Relaxed surfaces of LaNi2SbP (P4/nmm)

Miller indices refer to the conventional cell with roughly a = 4.3 Å, c = 9.8 Å. A slab's termination, or an adsorbate's site, needn't be the most stable one. Unless it was free, the lattice is the bulk crystal's, which may come from another functional.

A (101) slab (6 La, 12 Ni, 6 P and 6 Sb atoms), relaxed in RPBE:
30
Lattice="4.3593 0 0 0 10.7246 0 0 0 27.4197" pbc="T T F"
La 1.09 2.043 8.095
P 3.269 3.986 8.673
Sb 3.269 10.626 9.077
Ni 1.09 4.653 9.271
Ni 1.09 9.502 9.414
Sb 1.09 7.103 9.923
Ni 3.269 2.321 10.413
Ni 3.269 8.429 10.657
P 1.09 3.067 10.857
La 3.269 5.205 11.634
La 1.09 0.182 11.829
Ni 1.09 7.67 12.406
P 3.269 2.292 12.725
Ni 1.09 3.089 13.15
Sb 3.269 8.711 13.275
Sb 1.09 5.65 14.144
Ni 3.269 0.548 14.27
P 1.09 1.345 14.695
Ni 3.269 6.691 15.013
La 3.269 3.455 15.591
La 1.09 9.157 15.786
P 3.269 0.57 16.562
Ni 1.09 5.933 16.762
Ni 1.09 1.316 17.007
Sb 3.269 7.259 17.497
Ni 3.269 4.859 18.006
Ni 3.269 9.708 18.148
Sb 1.09 3.735 18.343
P 1.09 10.376 18.747
La 3.269 1.594 19.324

A (101) slab with C added as an adsorbate (1 C, 12 La, 24 Ni, 12 P and 12 Sb atoms), relaxed in RPBE with the first 30 atoms held:
61
Lattice="8.7187 0 0 0 10.7246 0 0 0 27.4197" pbc="T T F"
La 1.09 2.043 6.845
La 5.449 2.043 6.845
P 3.269 3.986 7.423
P 7.629 3.986 7.423
Sb 3.269 10.626 7.827
Sb 7.629 10.626 7.827
Ni 1.09 4.653 8.021
Ni 5.449 4.653 8.021
Ni 1.09 9.502 8.164
Ni 5.449 9.502 8.164
Sb 1.09 7.103 8.673
Sb 5.449 7.103 8.673
Ni 3.269 2.321 9.163
Ni 7.629 2.321 9.163
Ni 3.269 8.429 9.407
Ni 7.629 8.429 9.407
P 1.09 3.067 9.607
P 5.449 3.067 9.607
La 3.269 5.205 10.384
La 7.629 5.205 10.384
La 1.09 0.182 10.579
La 5.449 0.182 10.579
Ni 1.09 7.67 11.156
Ni 5.449 7.67 11.156
P 3.269 2.292 11.475
P 7.629 2.292 11.475
Ni 1.09 3.089 11.9
Ni 5.449 3.089 11.9
Sb 3.269 8.711 12.025
Sb 7.629 8.711 12.025
Sb 1.064 5.658 12.834
Sb 5.436 5.675 12.882
Ni 3.27 0.535 13.03
Ni 7.64 0.541 13.034
P 1.091 1.342 13.447
P 5.455 1.352 13.435
Ni 7.612 6.714 13.796
Ni 3.253 6.629 13.995
La 3.283 3.438 14.279
La 7.613 3.484 14.32
La 5.446 9.203 14.557
La 1.184 9.142 14.661
P 3.276 0.607 15.334
P 7.651 0.614 15.32
Ni 0.979 6.034 15.43
Ni 5.488 6.092 15.485
C 2.597 6.88 15.716
Ni 1.113 1.39 15.756
Ni 5.457 1.389 15.754
Sb 7.61 7.36 16.299
Ni 3.19 5.234 16.48
Ni 7.619 4.924 16.698
Sb 1.122 3.851 17.008
Sb 5.382 3.874 16.992
Ni 7.668 9.812 16.958
Ni 3.314 9.898 17.06
Sb 4.084 7.5 17.22
P 1.114 10.526 17.563
P 5.519 10.579 17.562
La 7.661 1.777 18.047
La 3.285 1.778 18.085

A (101) slab with C added as an adsorbate (1 C, 12 La, 24 Ni, 12 P and 12 Sb atoms), relaxed in RPBE with the first 30 atoms held:
61
Lattice="8.7187 0 0 0 10.7246 0 0 0 27.4197" pbc="T T F"
La 1.09 2.043 6.845
La 5.449 2.043 6.845
P 3.269 3.986 7.423
P 7.629 3.986 7.423
Sb 3.269 10.626 7.827
Sb 7.629 10.626 7.827
Ni 1.09 4.653 8.021
Ni 5.449 4.653 8.021
Ni 1.09 9.502 8.164
Ni 5.449 9.502 8.164
Sb 1.09 7.103 8.673
Sb 5.449 7.103 8.673
Ni 3.269 2.321 9.163
Ni 7.629 2.321 9.163
Ni 3.269 8.429 9.407
Ni 7.629 8.429 9.407
P 1.09 3.067 9.607
P 5.449 3.067 9.607
La 3.269 5.205 10.384
La 7.629 5.205 10.384
La 1.09 0.182 10.579
La 5.449 0.182 10.579
Ni 1.09 7.67 11.156
Ni 5.449 7.67 11.156
P 3.269 2.292 11.475
P 7.629 2.292 11.475
Ni 1.09 3.089 11.9
Ni 5.449 3.089 11.9
Sb 3.269 8.711 12.025
Sb 7.629 8.711 12.025
Sb 1.08 5.636 12.892
Sb 5.45 5.641 12.885
Ni 3.271 0.537 13.051
Ni 7.629 0.533 13.079
P 1.087 1.356 13.36
P 5.452 1.357 13.431
Ni 3.26 6.693 13.718
Ni 7.631 6.692 13.761
La 3.284 3.443 14.348
La 7.595 3.444 14.351
La 5.46 9.158 14.529
La 1.1 9.187 14.596
P 3.194 0.508 15.365
P 7.71 0.509 15.42
Ni 1.083 5.939 15.52
Ni 5.458 5.879 15.507
Ni 1.073 1.511 15.597
Ni 5.445 1.276 15.745
Sb 3.301 7.198 16.195
Sb 7.621 7.222 16.246
Ni 3.224 4.828 16.782
Ni 7.582 4.82 16.776
Ni 3.41 9.568 16.983
Ni 7.514 9.626 17.011
Sb 1.054 3.7 17.105
Sb 5.387 3.699 17.102
P 5.459 10.398 17.47
C 1.931 9.752 17.958
La 3.195 1.495 18.089
La 7.535 1.629 18.11
P 0.417 9.884 18.617

A (101) slab with C added as an adsorbate (1 C, 12 La, 24 Ni, 12 P and 12 Sb atoms), relaxed in RPBE with the first 30 atoms held:
61
Lattice="8.7187 0 0 0 10.7246 0 0 0 27.4197" pbc="T T F"
La 1.09 2.043 6.845
La 5.449 2.043 6.845
P 3.269 3.986 7.423
P 7.629 3.986 7.423
Sb 3.269 10.626 7.827
Sb 7.629 10.626 7.827
Ni 1.09 4.653 8.021
Ni 5.449 4.653 8.021
Ni 1.09 9.502 8.164
Ni 5.449 9.502 8.164
Sb 1.09 7.103 8.673
Sb 5.449 7.103 8.673
Ni 3.269 2.321 9.163
Ni 7.629 2.321 9.163
Ni 3.269 8.429 9.407
Ni 7.629 8.429 9.407
P 1.09 3.067 9.607
P 5.449 3.067 9.607
La 3.269 5.205 10.384
La 7.629 5.205 10.384
La 1.09 0.182 10.579
La 5.449 0.182 10.579
Ni 1.09 7.67 11.156
Ni 5.449 7.67 11.156
P 3.269 2.292 11.475
P 7.629 2.292 11.475
Ni 1.09 3.089 11.9
Ni 5.449 3.089 11.9
Sb 3.269 8.711 12.025
Sb 7.629 8.711 12.025
Sb 5.499 5.662 12.836
Sb 1.056 5.667 12.854
Ni 3.268 0.545 13.028
Ni 7.617 0.525 13.034
P 1.086 1.349 13.442
P 5.442 1.328 13.461
Ni 3.302 6.645 13.728
Ni 7.606 6.655 13.923
La 7.633 3.443 14.316
La 3.241 3.46 14.316
La 1.131 9.184 14.57
La 5.39 9.104 14.658
P 3.257 0.598 15.321
P 7.596 0.57 15.323
Ni 5.209 5.91 15.421
Ni 1.341 6.057 15.43
C 3.333 6.328 15.53
Ni 5.427 1.344 15.769
Ni 1.064 1.366 15.766
Sb 7.823 7.326 16.386
Ni 7.549 4.924 16.599
Ni 3.279 5.04 16.885
Sb 1.058 3.814 17.027
Ni 3.239 9.815 16.993
Ni 7.599 9.772 16.964
Sb 5.412 3.777 17.068
Sb 2.468 7.458 17.379
P 5.416 10.446 17.549
P 1.036 10.52 17.559
La 3.233 1.691 18.085
La 7.585 1.688 18.076

A (101) slab (12 La, 24 Ni, 12 P and 12 Sb atoms), relaxed in RPBE with the first 30 atoms held:
60
Lattice="8.7187 0 0 0 10.7246 0 0 0 27.4197" pbc="T T F"
La 1.09 2.043 6.845
La 5.449 2.043 6.845
P 3.269 3.986 7.423
P 7.629 3.986 7.423
Sb 3.269 10.626 7.827
Sb 7.629 10.626 7.827
Ni 1.09 4.653 8.021
Ni 5.449 4.653 8.021
Ni 1.09 9.502 8.164
Ni 5.449 9.502 8.164
Sb 1.09 7.103 8.673
Sb 5.449 7.103 8.673
Ni 3.269 2.321 9.163
Ni 7.629 2.321 9.163
Ni 3.269 8.429 9.407
Ni 7.629 8.429 9.407
P 1.09 3.067 9.607
P 5.449 3.067 9.607
La 3.269 5.205 10.384
La 7.629 5.205 10.384
La 1.09 0.182 10.579
La 5.449 0.182 10.579
Ni 1.09 7.67 11.156
Ni 5.449 7.67 11.156
P 3.269 2.292 11.475
P 7.629 2.292 11.475
Ni 1.09 3.089 11.9
Ni 5.449 3.089 11.9
Sb 3.269 8.711 12.025
Sb 7.629 8.711 12.025
Sb 1.086 5.646 12.893
Sb 5.448 5.646 12.893
Ni 3.268 0.544 13.018
Ni 7.625 0.543 13.017
P 1.087 1.35 13.444
P 5.446 1.35 13.445
Ni 3.268 6.689 13.748
Ni 7.624 6.691 13.757
La 3.267 3.452 14.345
La 7.625 3.451 14.345
La 1.086 9.157 14.536
La 5.445 9.155 14.538
P 3.266 0.563 15.309
P 7.625 0.562 15.311
Ni 1.079 5.926 15.512
Ni 5.44 5.929 15.517
Ni 1.086 1.307 15.759
Ni 5.445 1.308 15.759
Sb 3.259 7.249 16.235
Sb 7.625 7.251 16.244
Ni 3.268 4.853 16.763
Ni 7.624 4.852 16.76
Ni 3.262 9.699 16.896
Ni 7.621 9.7 16.901
Sb 1.085 3.728 17.088
Sb 5.445 3.728 17.092
P 1.083 10.364 17.494
P 5.443 10.365 17.496
La 3.262 1.584 18.073
La 7.624 1.586 18.075

A (101) slab with CH3 added as an adsorbate (1 C, 3 H, 12 La, 24 Ni, 12 P and 12 Sb atoms), relaxed in RPBE with the first 30 atoms held:
64
Lattice="8.7187 0 0 0 10.7246 0 0 0 27.4197" pbc="T T F"
La 1.09 2.043 6.845
La 5.449 2.043 6.845
P 3.269 3.986 7.423
P 7.629 3.986 7.423
Sb 3.269 10.626 7.827
Sb 7.629 10.626 7.827
Ni 1.09 4.653 8.021
Ni 5.449 4.653 8.021
Ni 1.09 9.502 8.164
Ni 5.449 9.502 8.164
Sb 1.09 7.103 8.673
Sb 5.449 7.103 8.673
Ni 3.269 2.321 9.163
Ni 7.629 2.321 9.163
Ni 3.269 8.429 9.407
Ni 7.629 8.429 9.407
P 1.09 3.067 9.607
P 5.449 3.067 9.607
La 3.269 5.205 10.384
La 7.629 5.205 10.384
La 1.09 0.182 10.579
La 5.449 0.182 10.579
Ni 1.09 7.67 11.156
Ni 5.449 7.67 11.156
P 3.269 2.292 11.475
P 7.629 2.292 11.475
Ni 1.09 3.089 11.9
Ni 5.449 3.089 11.9
Sb 3.269 8.711 12.025
Sb 7.629 8.711 12.025
Sb 1.09 5.643 12.886
Sb 5.449 5.65 12.895
Ni 3.27 0.545 13.039
Ni 7.628 0.545 13.039
P 1.09 1.355 13.433
P 5.449 1.351 13.453
Ni 3.276 6.695 13.748
Ni 7.623 6.695 13.749
La 3.288 3.461 14.343
La 7.61 3.461 14.344
La 1.09 9.151 14.501
La 5.449 9.153 14.532
P 3.282 0.589 15.345
P 7.618 0.589 15.346
Ni 5.449 5.877 15.538
Ni 1.09 5.96 15.49
Ni 1.09 1.321 15.745
Ni 5.45 1.314 15.782
Sb 3.269 7.241 16.236
Sb 7.629 7.241 16.236
Ni 3.31 4.855 16.841
Ni 7.588 4.855 16.841
Sb 1.09 3.765 16.895
Ni 3.314 9.7 16.891
Ni 7.584 9.701 16.892
Sb 5.449 3.642 17.125
P 1.09 10.291 17.338
P 5.449 10.408 17.495
La 3.058 1.579 18.241
La 7.843 1.582 18.249
C 1.014 1.836 20.186
H 0.436 2.739 20.479
H 0.509 0.958 20.648
H 1.938 1.938 20.798

A (101) slab with CH3 added as an adsorbate (1 C, 3 H, 12 La, 24 Ni, 12 P and 12 Sb atoms), relaxed in RPBE with the first 30 atoms held:
64
Lattice="8.7187 0 0 0 10.7246 0 0 0 27.4197" pbc="T T F"
La 1.09 2.043 6.845
La 5.449 2.043 6.845
P 3.269 3.986 7.423
P 7.629 3.986 7.423
Sb 3.269 10.626 7.827
Sb 7.629 10.626 7.827
Ni 1.09 4.653 8.021
Ni 5.449 4.653 8.021
Ni 1.09 9.502 8.164
Ni 5.449 9.502 8.164
Sb 1.09 7.103 8.673
Sb 5.449 7.103 8.673
Ni 3.269 2.321 9.163
Ni 7.629 2.321 9.163
Ni 3.269 8.429 9.407
Ni 7.629 8.429 9.407
P 1.09 3.067 9.607
P 5.449 3.067 9.607
La 3.269 5.205 10.384
La 7.629 5.205 10.384
La 1.09 0.182 10.579
La 5.449 0.182 10.579
Ni 1.09 7.67 11.156
Ni 5.449 7.67 11.156
P 3.269 2.292 11.475
P 7.629 2.292 11.475
Ni 1.09 3.089 11.9
Ni 5.449 3.089 11.9
Sb 3.269 8.711 12.025
Sb 7.629 8.711 12.025
Sb 1.09 5.64 12.896
Sb 5.449 5.649 12.893
Ni 3.276 0.539 13.037
Ni 7.622 0.539 13.037
P 1.09 1.349 13.357
P 5.449 1.347 13.446
Ni 3.264 6.694 13.749
Ni 7.634 6.694 13.749
La 3.297 3.453 14.35
La 7.601 3.453 14.35
La 5.449 9.151 14.541
La 1.09 9.178 14.605
P 3.201 0.535 15.348
P 7.698 0.535 15.348
Ni 1.09 5.917 15.52
Ni 5.449 5.889 15.526
Ni 1.09 1.513 15.593
Ni 5.449 1.26 15.76
Sb 3.282 7.219 16.238
Sb 7.616 7.219 16.238
Ni 3.276 4.823 16.781
Ni 7.622 4.823 16.781
Ni 3.254 9.654 16.93
Ni 7.645 9.654 16.929
Sb 1.09 3.702 17.107
Sb 5.449 3.676 17.115
P 5.449 10.328 17.48
P 1.09 9.962 17.948
La 3.244 1.518 18.077
La 7.654 1.518 18.077
H 1.107 7.743 19.097
C 1.088 8.785 19.443
H 0.181 8.93 20.049
H 1.973 8.955 20.073

A (100) slab (6 La, 12 Ni, 6 P and 6 Sb atoms), relaxed in r2SCAN:
30
Lattice="4.3091 0 0 0 9.6645 0 0 0 26.4127" pbc="T T F"
Sb 1.077 1.476 7.541
P 3.232 4.999 7.773
Ni 1.077 4.107 8.037
La 1.077 7.092 7.964
Ni 3.232 0.325 8.157
Ni 1.077 0.05 9.657
La 3.232 2.676 9.86
Ni 3.232 5.783 10.011
P 1.077 4.95 10.064
Sb 3.232 8.434 10.098
Sb 1.077 1.309 11.963
Ni 1.077 3.982 12.139
P 3.232 4.842 12.109
La 1.077 7.117 12.22
Ni 3.232 0.021 12.327
Ni 1.077 9.643 14.085
La 3.232 2.548 14.193
P 1.077 4.822 14.304
Ni 3.232 5.682 14.274
Sb 3.232 8.356 14.449
Sb 1.077 1.23 16.314
P 3.232 4.715 16.349
Ni 1.077 3.882 16.401
La 1.077 6.989 16.553
Ni 3.232 9.614 16.756
Ni 1.077 9.339 18.256
La 3.232 2.572 18.449
Ni 3.232 5.558 18.376
P 1.077 4.666 18.64
Sb 3.232 8.188 18.872

A (101) slab (6 La, 12 Ni, 6 P and 6 Sb atoms), relaxed in r2SCAN:
30
Lattice="4.3091 0 0 0 10.5816 0 0 0 27.2906" pbc="T T F"
La 1.077 1.995 8.073
P 3.232 3.933 8.669
Sb 3.232 10.453 9.084
Ni 1.077 4.575 9.27
Ni 1.077 9.359 9.442
Sb 1.077 6.994 9.907
Ni 3.232 2.287 10.391
Ni 3.232 8.292 10.637
P 1.077 3.012 10.82
La 3.232 5.139 11.602
La 1.077 0.152 11.782
Ni 1.077 7.564 12.349
P 3.232 2.247 12.673
Ni 1.077 3.026 13.081
Sb 3.232 8.568 13.212
Sb 1.077 5.576 14.078
Ni 3.232 0.537 14.209
P 1.077 1.315 14.618
Ni 3.232 6.58 14.942
La 3.232 3.411 15.508
La 1.077 9.005 15.688
P 3.232 0.551 16.47
Ni 1.077 5.852 16.654
Ni 1.077 1.275 16.9
Sb 3.232 7.15 17.384
Ni 3.232 4.785 17.849
Ni 3.232 9.569 18.021
Sb 1.077 3.691 18.207
P 1.077 10.211 18.621
La 3.232 1.568 19.218

A (102) slab (8 La, 16 Ni, 8 P and 8 Sb atoms), relaxed in r2SCAN:
40
Lattice="4.3091 0 0 0 12.9489 0 0 0 28.0588" pbc="T T F"
Ni 3.232 0.689 8.217
P 1.077 1.338 8.325
Sb 1.077 5.387 8.75
La 1.077 11.297 8.701
Sb 3.232 8.955 9.121
Ni 1.077 7.775 9.182
La 3.232 3.103 9.782
Ni 3.232 6.396 9.856
P 3.232 12.912 10.239
Ni 1.077 0.687 10.617
Ni 3.232 10.853 11.127
Ni 1.077 5.249 11.24
P 1.077 11.57 11.67
La 1.077 8.452 11.761
Sb 1.077 2.777 12.242
Sb 3.232 5.917 12.399
La 3.232 0.325 13.205
Ni 3.232 3.507 13.344
P 3.232 10.116 13.275
Ni 1.077 10.786 13.846
Ni 3.232 7.985 14.212
Ni 1.077 2.316 14.715
P 1.077 8.655 14.783
La 1.077 5.497 14.854
Sb 1.077 12.855 15.66
Sb 3.232 3.046 15.816
La 3.232 10.32 16.298
P 3.232 7.202 16.389
Ni 3.232 0.573 16.819
Ni 1.077 7.918 16.932
Ni 3.232 5.135 17.442
P 1.077 5.86 17.82
Ni 1.077 12.375 18.203
La 1.077 2.719 18.277
Sb 1.077 9.816 18.937
Ni 3.232 10.997 18.877
Sb 3.232 0.436 19.309
La 3.232 7.474 19.357
P 3.232 4.485 19.734
Ni 1.077 5.133 19.842
